Tetragonal Mg2ScPO2 from first principles

The formula and the starting structure were drawn at random, so another structure may well be more stable.

We optimised the atoms and lattice with plane-wave PBEsol in VASP, keeping the symmetry. For comparison we relaxed it with the machine-learned potential SevenNet-l3i5.

Computing times, on virtual CPUs of a shared server
Method | k-points | One run
PBEsol (VASP) | 10×10×10 | 86 s on 1 CPU
r2SCAN (VASP) | 10×10×10 | 5.9 min on 1 CPU
SevenNet-l3i5 | n/a | under 1 s on 1 CPU
One run is the wall time to compute the 6-atom cell from scratch, at fixed geometry with those k-points, plus any analysis of its bands, orbitals and charges, which differs between methods.

A machine-learned potential finds that this structure, once disturbed, distorts and gains at least 64 meV per atom. The density of states is a broadened average over interpolated bands, and can be 20% or more from the value at the Fermi level itself. The formation energy's elemental references include orthorhombic P.

Property | PBEsol | SevenNet-l3i5
Formation energy (eV/atom) | −2.222 | −2.124
Volume per atom (Å³) | 13.42 | 13.70
Density of states at E_F (states/eV per atom) | 0.02 | n/a

It has no band gap in PBEsol.

At 0 K, SevenNet-l3i5 finds it unstable, with imaginary vibration at the zone centre (down to 109i cm⁻¹).

The crystal is tetragonal (I4/mmm). Its primitive cell in JSON:
{"lattice_angstrom": [[0.0, -3.8412, 0.0], [-3.8412, 0.0, 0.0], [1.9206, -1.9206, -5.4559]], "species": ["O", "O", "Mg", "Mg", "P", "Sc"], "fractional": [[0.3049, 0.6951, 0.3901], [0.6951, 0.3049, 0.6099], [0.25, 0.25, 0.5], [0.75, 0.75, 0.5], [0.0, 0.0, 0.0], [0.5, 0.5, 0.0]]}